Relaxed structures from a DFT study of the gas-phase ligand exchange TiBr4 + Al(C2H5)3 → Ti(C2H5)Br3 + Al(C2H5)2Br

They can include metastable forms and fragments. Learned potentials proposed many of the starting structures.

A free molecule (3 Br, 2 C, 5 H and 1 Ti atoms, singlet), relaxed in ωB97X-D3(BJ):
11
pbc="F F F"
Ti 1.474 0.012 0.394
Br 1.346 -1.892 1.719
Br 1.333 2.008 1.575
Br 3.213 -0.041 -1.146
C -0.195 -0.034 -0.721
H -0.08 -0.959 -1.315
H -0.072 0.828 -1.403
C -1.498 0.011 0.073
H -2.368 -0.026 -0.605
H -1.576 0.935 0.665
H -1.578 -0.842 0.764

The products' complex (1 Al, 4 Br, 6 C, 15 H and 1 Ti atoms, singlet), relaxed in ωB97X-D3(BJ):
27
pbc="F F F"
Ti -1.507 -0.942 1.596
Br -1.078 -1.259 3.879
Br 1.07 -0.707 1.311
Br -3.62 -1.96 1.517
Br -1.358 -1.447 -0.953
Al 0.841 -0.421 -1.094
C 2.063 -1.639 -1.995
H 3.084 -1.222 -1.913
H 1.831 -1.619 -3.076
C 2.039 -3.084 -1.475
H 2.303 -3.132 -0.406
H 2.744 -3.737 -2.015
H 1.036 -3.532 -1.576
C 0.621 1.489 -1.414
H 0.351 1.65 -2.474
H -0.238 1.87 -0.832
C 1.888 2.288 -1.066
H 2.756 1.952 -1.66
H 1.773 3.369 -1.25
H 2.163 2.168 -0.004
C -2.061 0.981 1.6
H -2.358 1.09 0.54
H -1.076 1.466 1.735
C -3.114 1.493 2.57
H -4.072 0.975 2.422
H -3.281 2.573 2.421
H -2.8 1.337 3.612

An intermediate (1 Al, 4 Br, 6 C, 15 H and 1 Ti atoms, singlet), relaxed in ωB97X-D3(BJ):
27
pbc="F F F"
Ti -2.034 1.182 -0.631
Br -3.53 0.646 1.103
Br -2.204 3.525 -0.673
Br -3.366 0.679 -2.501
Br 0.075 1.355 -2.32
Al 0.355 0.134 -0.328
C -0.228 1.509 1.025
H -1.148 1.978 1.399
H -0.004 0.78 1.834
C 0.875 2.573 0.923
H 1.048 3.069 1.892
H 0.598 3.342 0.189
H 1.843 2.153 0.6
C 2.078 -0.725 -0.082
H 2.247 -0.96 0.983
H 2.86 0.006 -0.352
C 2.233 -1.99 -0.942
H 2.082 -1.772 -2.013
H 3.233 -2.443 -0.842
H 1.5 -2.766 -0.665
C -1.227 -1.116 -0.519
H -2.273 -1.141 -0.853
H -0.713 -1.621 -1.363
C -1.097 -1.935 0.778
H -1.41 -2.98 0.622
H -0.064 -1.973 1.164
H -1.726 -1.509 1.571
